Relaxed surfaces of SrGa2O4 (P21/c)

Miller indices refer to the conventional cell with roughly a = 8.4 Å, b = 9.0 Å, c = 10.7 Å, beta = 94.0°. A slab's termination, or an adsorbate's site, needn't be the most stable one. Unless it was free, the lattice is the bulk crystal's, which may come from another functional.

A (100) slab (32 Ga, 64 O and 16 Sr atoms), relaxed in r2SCAN:
112
Lattice="8.991 0 0 0 10.6883 0 0 0 32.4842" pbc="T T F"
O 8.842 1.617 7.763
Sr 6.489 1.099 7.931
O 4.508 2.667 8.005
Sr 2.105 2.91 8.099
O 2.214 0.522 9.038
O 2.247 5.326 9.129
Ga 0.446 0.897 9.31
Ga 5.021 3.175 9.661
O 6.719 7.802 9.704
O 5.11 10.445 9.689
Ga 3.745 6.013 9.822
O 6.713 2.429 9.869
O 8.29 5.103 9.86
Ga 8.251 8.635 10.042
O 8.201 10.41 10.016
O 5.085 4.935 10.198
Ga 3.515 0.524 10.281
Ga 0.875 5.843 10.28
O 0.679 2.434 10.421
O 3.829 7.695 10.378
Ga 5.316 8.777 10.409
Ga 8.121 3.41 10.501
O 0.663 7.679 10.532
O 3.978 2.234 10.873
Sr 6.729 6.036 11.696
Sr 6.522 0.818 11.789
O 1.561 5.376 11.949
O 3.131 10.419 11.911
O 6.041 9.048 12.112
O 7.473 3.744 12.215
Sr 2.177 2.914 12.352
Sr 2.329 8.143 12.377
O 4.941 6.687 13.27
O 8.31 1.288 13.411
Ga 3.607 0.175 13.644
Ga 0.839 5.555 13.671
Ga 5.445 8.406 13.744
Ga 7.985 3.059 13.824
O 8.269 6.529 13.778
O 5.153 1.164 13.882
O 0.72 9.258 14.024
O 3.704 3.922 14.129
O 2.195 1.185 14.252
Ga 0.541 0.353 14.399
O 0.581 3.868 14.37
Ga 3.891 5.721 14.425
O 2.217 6.526 14.405
O 3.889 9.198 14.394
Ga 8.448 8.127 14.719
Ga 4.986 2.786 14.777
O 6.67 3.458 15.04
O 6.757 8.78 14.966
O 8.938 0.774 16.1
O 4.62 6.156 16.06
Sr 6.412 0.24 16.179
Sr 1.915 2.77 16.23
Sr 7.076 5.593 16.255
Sr 2.579 8.123 16.305
O 4.371 2.208 16.424
O 0.053 7.589 16.384
O 2.321 4.906 17.444
O 2.234 10.271 17.518
Ga 4.005 5.577 17.708
Ga 0.543 0.236 17.765
O 6.774 1.837 18.079
Ga 5.1 2.642 18.059
O 8.41 4.495 18.114
Ga 8.45 8.01 18.085
O 5.102 9.853 18.09
O 6.796 7.178 18.232
O 5.287 4.441 18.355
O 8.271 9.793 18.46
O 3.838 7.199 18.603
O 0.722 1.834 18.706
Ga 1.006 5.305 18.66
Ga 3.546 10.645 18.74
Ga 8.152 2.808 18.814
Ga 5.384 8.189 18.84
O 0.681 7.075 19.073
O 4.05 1.676 19.214
Sr 6.662 0.221 20.107
Sr 6.814 5.449 20.132
O 1.518 4.619 20.269
O 2.95 10.003 20.372
O 7.43 2.987 20.535
O 5.86 8.632 20.574
Sr 2.469 7.545 20.695
Sr 2.262 2.327 20.788
O 5.013 6.129 21.611
O 8.328 0.684 21.952
Ga 0.87 4.954 21.983
O 5.162 0.669 22.106
O 8.312 5.929 22.064
Ga 3.675 10.274 22.075
Ga 8.116 2.521 22.205
Ga 5.476 7.839 22.203
O 3.906 3.429 22.287
Ga 0.74 10.416 22.442
O 0.79 8.642 22.468
O 0.701 3.26 22.625
O 2.278 5.934 22.615
Ga 5.246 2.35 22.662
O 2.272 0.561 22.781
Ga 3.97 5.188 22.823
O 3.881 8.606 22.795
Ga 8.545 7.466 23.174
O 6.744 3.037 23.356
O 6.777 7.842 23.446
Sr 6.885 5.453 24.385
O 4.483 5.696 24.479
Sr 2.502 7.264 24.554
O 0.149 6.747 24.722

A (100) slab (32 Ga, 64 O and 16 Sr atoms), relaxed in r2SCAN:
112
Lattice="8.991 0 0 0 10.6883 0 0 0 32.2909" pbc="T T F"
O 2.863 0.113 8.019
O 1.632 5.457 8.019
Sr 2.078 3.159 8.265
Sr 2.417 8.503 8.265
O 8.901 1.977 8.93
O 4.586 7.321 8.93
Ga 3.731 0.513 9.531
Ga 0.764 5.857 9.531
O 5.27 1.49 9.73
O 8.216 6.834 9.73
O 3.752 4.269 9.885
O 0.744 9.613 9.885
Ga 0.799 0.732 9.977
Ga 3.697 6.077 9.977
O 2.387 1.594 10.317
Ga 8.291 2.993 10.314
O 2.109 6.938 10.317
Ga 5.196 8.337 10.314
Ga 5.055 3.129 10.484
Ga 8.432 8.474 10.484
O 0.534 4.318 10.606
O 3.962 9.662 10.606
O 6.74 3.787 10.752
O 6.746 9.131 10.752
O 8.798 1.43 11.576
O 4.688 6.774 11.576
Sr 6.252 0.583 11.916
Sr 7.235 5.927 11.916
Sr 2.119 3.266 12.144
Sr 2.376 8.61 12.144
O 4.48 2.669 12.19
O 0.015 8.013 12.19
O 2.091 0.198 13.216
O 2.404 5.542 13.216
Ga 0.386 0.87 13.327
Ga 4.109 6.214 13.327
Ga 5.139 3.211 13.799
Ga 8.348 8.556 13.799
O 6.793 2.385 13.864
O 8.461 5.099 13.878
O 6.694 7.729 13.864
O 5.026 10.444 13.878
O 5.36 5.037 13.961
O 8.126 10.381 13.961
O 0.692 2.425 14.301
O 3.804 7.769 14.301
Ga 3.446 0.576 14.4
Ga 1.049 5.92 14.4
Ga 8.15 3.417 14.552
Ga 5.336 8.761 14.552
O 3.941 2.311 14.891
O 0.555 7.655 14.891
Sr 6.616 0.763 15.828
Sr 6.871 6.107 15.828
O 1.506 5.215 16.043
O 2.989 10.559 16.043
O 7.485 3.73 16.248
O 6.002 9.074 16.248
Sr 2.12 2.838 16.463
Sr 2.375 8.182 16.463
O 8.436 1.29 17.4
O 5.05 6.634 17.4
Ga 3.655 0.183 17.739
Ga 0.841 5.527 17.739
Ga 7.942 3.024 17.891
Ga 5.545 8.369 17.891
O 5.187 1.176 17.99
O 8.299 6.52 17.99
O 3.631 3.908 18.33
O 0.865 9.252 18.33
O 2.297 1.215 18.427
O 0.53 3.845 18.413
O 2.198 6.56 18.427
O 3.965 9.189 18.413
Ga 0.643 0.389 18.492
Ga 3.852 5.733 18.492
Ga 4.882 2.73 18.964
Ga 8.604 8.074 18.964
O 6.587 3.402 19.075
O 6.9 8.746 19.075
Sr 6.615 0.334 20.147
O 8.976 0.931 20.101
Sr 6.872 5.678 20.147
O 4.511 6.275 20.101
Sr 1.756 3.017 20.375
Sr 2.739 8.361 20.375
O 4.303 2.17 20.715
O 0.193 7.514 20.715
O 2.251 5.158 21.539
O 2.245 10.502 21.539
O 8.457 4.627 21.685
O 5.029 9.971 21.685
Ga 0.559 0.471 21.807
Ga 3.936 5.815 21.807
Ga 3.795 0.608 21.977
O 6.882 2.007 21.974
Ga 0.7 5.952 21.977
O 6.604 7.351 21.974
Ga 5.294 2.868 22.314
Ga 8.192 8.212 22.314
O 5.239 4.676 22.406
O 8.247 10.02 22.406
O 0.775 2.11 22.56
O 3.721 7.454 22.56
Ga 8.227 3.087 22.76
Ga 5.26 8.431 22.76
O 4.405 1.624 23.361
O 0.09 6.968 23.361
Sr 6.573 0.441 24.026
Sr 6.913 5.785 24.026
O 7.359 3.487 24.272
O 6.128 8.831 24.272

A (110) slab (32 Ga, 64 O and 16 Sr atoms), relaxed in r2SCAN with the first 48 atoms held:
112
Lattice="10.6883 0 0 -0.5813 12.2802 0 0 0 27.5255" pbc="T T F"
O 4.49 1.492 11.648
O 5.086 7.362 11.636
Ga 8.588 7.376 11.655
O 9.096 10.833 11.746
O -0.308 7.741 11.765
Sr 0.764 10.069 11.933
O 7.256 0.017 11.968
Ga 6.282 1.576 12.019
O 9.784 1.593 12.036
Sr 3.361 4.325 12.024
Ga 3.412 8.054 11.984
Ga 0.814 6.341 12.133
Sr 6.108 9.903 12.088
O 1.739 0.273 12.515
Sr 8.705 3.825 12.489
Ga 8.989 0.019 12.62
O 3.752 9.661 12.836
O 2.443 6.788 12.918
Ga 3.368 1.024 13.017
O 0.142 4.959 13.127
O 5.486 4.879 13.202
Ga 5.881 6.665 13.164
O 7.614 7.315 13.213
O 6.696 2.211 13.701
O 2.829 2.601 13.824
O 1.33 9.777 14.313
O 3.459 12.213 14.324
Ga 3.063 10.427 14.361
O 8.803 12.133 14.399
Ga 6.158 3.788 14.508
O 6.502 10.304 14.607
O 5.192 7.431 14.69
Ga 0.537 4.793 14.906
Sr 0.821 0.987 15.036
O 7.787 4.539 15.011
Sr 2.836 7.189 15.438
Ga 8.131 10.751 15.393
Sr 6.165 0.487 15.501
Ga 3.244 3.236 15.506
O 10.43 3.219 15.49
Ga 5.533 9.038 15.542
O 2.27 4.795 15.558
Sr 8.181 7.023 15.592
O -0.152 6.259 15.78
O 9.253 9.352 15.761
O 5.036 3.32 15.877
Ga 0.356 9.716 15.871
O 3.859 9.731 15.89
O 1.999 10.212 8.034
O 2.117 3.84 8.313
O 4.036 6.569 8.377
O 7.23 4.437 8.537
O 9.623 6.518 8.455
Ga 3.475 4.967 8.625
Sr 0.862 7.726 8.83
O 5.977 1.299 8.874
Ga 0.777 11.25 9.021
Ga 8.821 5.17 9.242
O 7.64 11.482 9.166
Ga 5.899 11.903 9.347
Sr 3.376 1.588 9.4
Sr 8.976 1.56 9.388
Ga 6.244 3.216 9.427
Sr 6.192 6.879 9.402
O -0.39 9.883 9.391
O 0.542 0.605 9.481
Ga 3.134 10.148 9.527
O 9.9 3.72 9.739
O 4.542 3.851 9.707
O 4.942 10.442 9.713
Ga 0.988 4.027 9.777
Ga 8.638 10.177 10.069
O 2.195 11.584 10.237
O 1.536 5.626 10.532
O 2.517 8.681 10.501
O 7.701 8.652 10.537
O 1.763 2.746 10.911
O 7.204 2.695 10.886
O 8.109 5.751 10.916
Ga 0.784 1.24 11.294
Ga 8.741 3.572 16.232
O 2.321 2.117 16.639
O 7.762 2.066 16.614
O 0.835 11.341 16.61
O 1.244 8.44 16.988
O 6.428 8.411 17.025
O 7.408 11.466 16.993
O 6.75 5.508 17.289
Ga 0.307 6.915 17.457
Ga 8.538 0.785 17.749
O 4.983 0.961 17.818
O 10.314 1.092 17.787
O 4.002 6.65 17.813
O 8.984 4.207 18.045
Ga 5.811 6.945 17.998
Ga 3.282 1.596 18.099
Sr 6.15 3.224 18.126
Sr 0.55 3.252 18.137
O 9.334 7.209 18.135
Sr 2.753 10.213 18.124
Ga 3.045 5.189 18.179
Ga 0.123 11.922 18.284
O 1.304 5.61 18.36
Ga 8.167 5.842 18.505
O 3.548 3.513 18.652
Sr 8.083 9.366 18.696
Ga 5.47 12.125 18.901
O 2.296 0.375 18.988
O 4.909 10.523 19.148
O 10.01 10.575 19.07
O 7.409 0.972 19.213
O 6.945 6.88 19.492

A (010) slab (32 Ga, 64 O and 16 Sr atoms), relaxed in r2SCAN with the first 56 atoms held:
112
Lattice="8.3847 0 0 0.741 10.6626 0 0 0 32.9231" pbc="T T F"
Sr 8.994 9.266 12.195
Sr 4.518 9.052 12.424
O 2.05 2.209 12.542
O 7.535 6.141 12.482
O 2.421 7.541 12.532
O 7.164 0.81 12.591
Sr 4.148 3.72 12.65
Sr 8.624 3.935 12.878
O 4.694 6.044 13.337
Ga 6.376 6.618 13.815
Ga 3.003 6.503 13.933
O 2.888 10.24 14.013
O 6.233 3.181 14.073
Ga 1.943 1.388 14.205
O 2.162 4.883 14.203
Ga 6.998 1.495 14.281
O 6.019 8.38 14.258
O 8.814 8.746 14.684
O 0.311 1.916 14.885
O 3.107 2.283 15.311
Ga 2.128 9.168 15.288
O 6.964 5.779 15.366
Ga 7.183 9.275 15.364
O 2.892 7.482 15.496
O 6.238 0.423 15.556
Ga 6.123 4.16 15.636
Ga 2.75 4.045 15.754
O 4.432 4.619 16.232
Sr 0.502 6.728 16.691
Sr 4.978 6.942 16.919
O 6.705 3.122 17.037
O 7.075 8.453 17.027
O 1.961 9.853 16.978
Sr 4.607 1.611 17.145
O 1.591 4.522 17.087
Sr 0.131 1.396 17.374
O 4.803 9.95 17.832
Ga 3.121 9.376 18.311
Ga 6.493 9.491 18.429
O 6.609 5.754 18.509
O 2.522 2.151 18.568
O 6.593 0.448 18.698
Ga 6.812 3.944 18.7
Ga 1.757 3.837 18.776
O 3.477 7.614 18.754
O 0.682 7.248 19.179
O 8.444 3.415 19.381
O 5.648 3.048 19.806
Ga 7.368 6.826 19.784
Ga 2.313 6.719 19.86
O 2.532 10.215 19.862
O 6.604 8.512 19.992
Ga 2.632 1.171 20.131
O 2.517 4.909 20.051
Ga 6.005 1.286 20.249
O 4.323 0.713 20.728
Sr 0.657 7.381 7.936
O 1.73 9.542 7.979
O 6.793 2.846 8.051
O 6.71 8.006 8.104
O 2.308 5.316 8.327
Sr 4.723 6.428 8.375
Sr 4.745 1.729 8.479
Sr 0.183 1.14 8.748
O 4.705 10.108 8.809
Ga 3.038 9.442 9.215
Ga 6.304 9.281 9.319
O 2.607 2.323 9.509
Ga 6.94 3.779 9.607
Ga 1.91 4.097 9.623
O 6.505 0.23 9.697
O 6.473 5.554 9.69
O 3.474 7.756 9.886
O 0.247 3.51 10.267
O 0.62 7.308 10.309
O 5.714 2.898 10.743
O 2.335 10.447 10.674
Ga 7.28 6.784 10.792
Ga 2.288 6.726 10.884
O 6.463 8.442 10.993
Ga 2.6 1.274 11.072
O 2.576 4.947 11.15
Ga 5.971 1.14 11.258
O 4.248 0.695 11.693
Sr 8.955 9.34 21.023
Sr 4.486 9.079 21.381
O 2.028 2.179 21.531
Sr 4.092 3.643 21.517
O 7.566 6.187 21.45
O 2.588 7.354 21.631
O 7.001 0.688 21.666
Sr 0.292 4.055 22.079
O 4.91 5.717 22.796
O 2.58 10.187 22.838
Ga 6.592 6.64 22.923
O 5.901 3.09 23.087
Ga 3.179 6.315 23.137
Ga 1.715 1.341 23.19
O 5.951 8.342 23.168
Ga 6.863 1.557 23.343
O 2.405 4.64 23.344
O 8.646 8.643 23.489
O 0.161 2.152 23.653
Ga 2.015 8.792 23.818
Ga 7.104 9.451 23.943
O 7.28 5.498 24.168
Ga 5.788 4.497 24.274
O 2.93 1.862 24.43
O 2.998 7.516 24.482
O 6.201 0.386 24.575
Ga 3.133 3.575 24.678
O 4.488 4.359 25.5

A (10-1) slab (32 Ga, 64 O and 16 Sr atoms), relaxed in r2SCAN with the first 42 atoms held:
112
Lattice="8.991 0 0 0 13.1193 0 0 0 28.8199" pbc="T T F"
Sr 1.906 7.944 11.923
Ga 0.58 4.881 12.022
O 8.409 10.41 12.198
Ga 0.969 11.434 12.187
Sr 2.361 1.375 12.278
O 4.395 7.626 12.372
O 5.267 10.596 12.501
O 0.771 3.291 12.912
O 8.89 6.261 13.04
Sr 6.856 12.512 13.134
Ga 5.465 2.453 13.225
O 3.914 3.477 13.215
Ga 5.075 9.006 13.39
Sr 6.402 5.943 13.49
Ga 8.14 9.584 13.825
O 6.798 3.516 13.89
O 1.448 11.948 13.888
O 5.022 0.813 13.962
O 6.738 8.401 13.956
Ga 8.487 2.862 14.154
O 0.712 8.724 14.305
O 8.279 1.047 14.515
Ga 0.504 6.908 14.666
O 2.253 1.369 14.864
O 2.193 6.254 14.93
O 3.969 8.957 14.858
O 7.543 10.942 14.931
Ga 0.851 0.186 14.995
Sr 2.589 3.827 15.33
Ga 3.916 0.764 15.43
O 5.077 6.293 15.605
Ga 3.526 7.317 15.594
Sr 2.135 10.377 15.686
O 0.101 3.509 15.779
O 8.22 6.479 15.908
O 3.724 12.293 16.319
O 4.596 2.144 16.448
Sr 6.63 8.395 16.542
Ga 8.022 11.456 16.633
O 0.582 12.48 16.622
Ga 8.411 4.889 16.797
Sr 7.085 1.826 16.897
O 2.171 9.901 7.942
O 7.818 9.188 8.109
O 1.906 3.481 8.207
O 7.965 5.856 8.521
O 4.643 1.328 8.693
Ga 0.469 9.767 8.666
Sr 2.671 12.293 8.768
Sr 1.393 5.77 8.931
Ga 3.164 2.35 8.986
Ga 7.833 7.55 9.015
Ga 3.353 9.122 9.027
O 8.076 1.687 9.186
O 0.244 11.558 9.222
Ga 0.617 2.66 9.337
O 1.747 1.189 9.533
O 3.572 7.434 9.529
O 4.426 10.445 9.623
Sr 6.736 3.849 9.673
O 0.626 8.157 9.728
Ga 8.463 0.027 9.975
Sr 6.877 10.271 10.187
Ga 5.357 0.792 10.344
O 6.547 7.869 10.32
O 0.052 4.134 10.391
O 6.699 12.647 10.415
O 3.416 3.002 10.64
Ga 4.991 7.075 10.709
O 3.881 12.914 11.019
O 5.257 5.288 11.114
Ga 3.988 11.132 11.345
O 6.019 2.063 11.501
O 2.228 5.569 11.457
O 2.316 10.401 11.465
O 0.336 13.077 11.622
Ga 3.684 4.447 11.653
Ga 5.307 5.323 17.166
O 8.655 9.813 17.198
O 2.972 7.707 17.319
O 6.763 4.202 17.363
O 6.675 12.488 17.355
Ga 5.003 11.758 17.475
O 3.734 4.482 17.706
O 5.11 9.976 17.8
Ga 4 2.695 18.11
O 5.575 6.769 18.18
O 8.939 5.637 18.429
O 2.292 10.243 18.405
O 2.444 1.901 18.5
Ga 3.634 8.978 18.476
Sr 2.114 12.618 18.633
Ga 0.528 9.743 18.845
O 8.365 1.614 19.092
Sr 2.255 5.921 19.146
O 4.565 12.444 19.196
O 5.419 2.337 19.291
O 7.243 8.581 19.286
Ga 8.374 7.111 19.482
O 0.915 8.083 19.634
O 8.747 11.332 19.598
Ga 5.638 0.649 19.793
Ga 1.158 2.221 19.804
Ga 5.827 7.42 19.834
Sr 7.598 4 19.889
O 4.348 8.442 20.126
Sr 6.32 10.597 20.052
Ga 8.522 0.003 20.154
O 1.026 3.914 20.299
O 7.085 6.289 20.612
O 1.173 0.583 20.711
O 6.82 12.988 20.878
